Relaxed structures: GaAs/GaAs0.625P0.375 on GaAs(110)

Each layer is strained to the substrate's lattice, and an alloy is one quasirandom cell.

A superlattice of the two layers (As52Ga64P12), relaxed in r2SCAN:
128
Lattice="7.9917 0 0 0 11.302 0 0 0 31.6179" pbc="T T T"
Ga 3.997 5.694 0.941
Ga 3.998 0.001 1.026
As 2.005 4.255 0.997
As 5.988 4.256 0.981
Ga 0 5.663 1.008
As 2.006 9.879 0.983
As 5.985 9.879 0.991
Ga 7.989 11.292 1.002
As 0.001 1.421 2.99
As 3.995 1.424 3.009
Ga 2.001 2.842 2.998
Ga 5.991 2.839 2.984
As 0.002 7.069 3.007
As 3.994 7.068 2.975
Ga 1.999 8.485 2.992
Ga 5.993 8.477 2.995
Ga -0.001 0.011 4.992
Ga 3.996 0.008 5
As 1.997 4.246 4.998
As 5.995 4.245 4.987
Ga 0 5.658 5
Ga 3.995 5.657 4.981
As 1.998 9.899 4.989
As 5.994 9.897 4.991
As 3.996 1.42 6.994
As 7.991 1.42 6.991
Ga 1.998 2.832 6.993
Ga 5.993 2.834 6.987
As -0.001 7.073 6.992
As 3.996 7.071 6.983
Ga 1.998 8.485 6.986
Ga 5.993 8.486 6.992
Ga -0.001 0.006 8.988
Ga 3.996 0.007 8.988
As 1.998 4.249 8.987
As 5.993 4.249 8.984
Ga 0 5.66 8.986
Ga 3.996 5.662 8.987
As 1.999 9.896 8.986
As 5.993 9.895 8.995
As 0 1.425 10.98
As 3.995 1.424 10.977
Ga 1.998 2.838 10.984
Ga 5.993 2.836 10.981
As 0.001 7.071 10.981
As 3.995 7.069 10.993
Ga 1.998 8.484 10.984
Ga 5.994 8.482 10.997
Ga 3.997 0.008 12.967
Ga 7.99 0.013 12.976
As 1.996 4.244 12.987
As 5.995 4.245 12.982
Ga 3.998 5.658 12.997
Ga 7.989 5.663 12.978
As 1.997 9.9 12.978
As 5.995 9.898 12.997
As 4.003 1.408 14.963
As 7.984 1.406 14.984
Ga 2.001 2.821 14.981
Ga 5.991 2.833 14.98
As 4.003 7.083 14.997
As 7.985 7.084 14.967
Ga 1.998 8.486 14.976
Ga 5.993 8.515 15.023
Ga -0.001 5.658 16.95
Ga 4.047 11.265 16.935
As 2.007 4.255 16.96
As 5.985 4.255 16.977
Ga 3.997 5.698 17.019
As 2.006 9.885 16.977
P 5.985 9.88 16.969
Ga 7.939 11.252 16.959
As 4.012 1.389 18.918
As 7.974 1.388 18.936
Ga 2 2.792 18.915
As 7.977 7.093 18.92
Ga 5.947 8.501 18.92
Ga 5.99 2.845 18.978
P 4.013 7.089 18.953
Ga 2.047 8.45 18.97
As 2.012 4.264 20.866
P 5.978 4.264 20.878
Ga 7.939 5.615 20.865
Ga 4.047 5.687 20.885
P 2.015 9.861 20.875
P 5.978 9.864 20.872
Ga 3.997 11.212 20.864
Ga 7.99 11.188 20.871
As 4.01 1.391 22.807
As 7.976 1.387 22.81
Ga 2.002 2.799 22.82
Ga 5.988 2.847 22.779
P 4.011 7.086 22.82
As 7.979 7.089 22.809
Ga 2.048 8.449 22.78
Ga 5.946 8.495 22.821
As 2.013 4.26 24.782
As 5.98 4.261 24.785
Ga -0.001 5.661 24.783
Ga 3.998 5.73 24.783
As 2.012 9.868 24.783
P 5.977 9.865 24.774
Ga 7.937 11.236 24.781
Ga 4.048 11.261 24.781
Ga 2.003 2.793 26.739
P 4.013 7.088 26.744
Ga 5.947 8.498 26.727
As 4.012 1.387 26.759
As 7.975 1.382 26.755
Ga 5.988 2.844 26.79
As 7.978 7.092 26.756
Ga 2.048 8.45 26.786
As 2.012 4.264 28.686
P 5.978 4.263 28.691
Ga 7.942 5.61 28.695
Ga 4.044 5.684 28.676
P 2.015 9.86 28.694
P 5.977 9.861 28.677
Ga 3.997 11.211 28.705
Ga 7.991 11.186 28.698
As 4.005 1.401 30.646
As 7.983 1.399 30.627
Ga 2.001 2.807 30.641
Ga 5.99 2.847 30.594
P 4.005 7.074 30.612
As 7.986 7.08 30.642
Ga 2.049 8.449 30.598
Ga 5.946 8.463 30.6
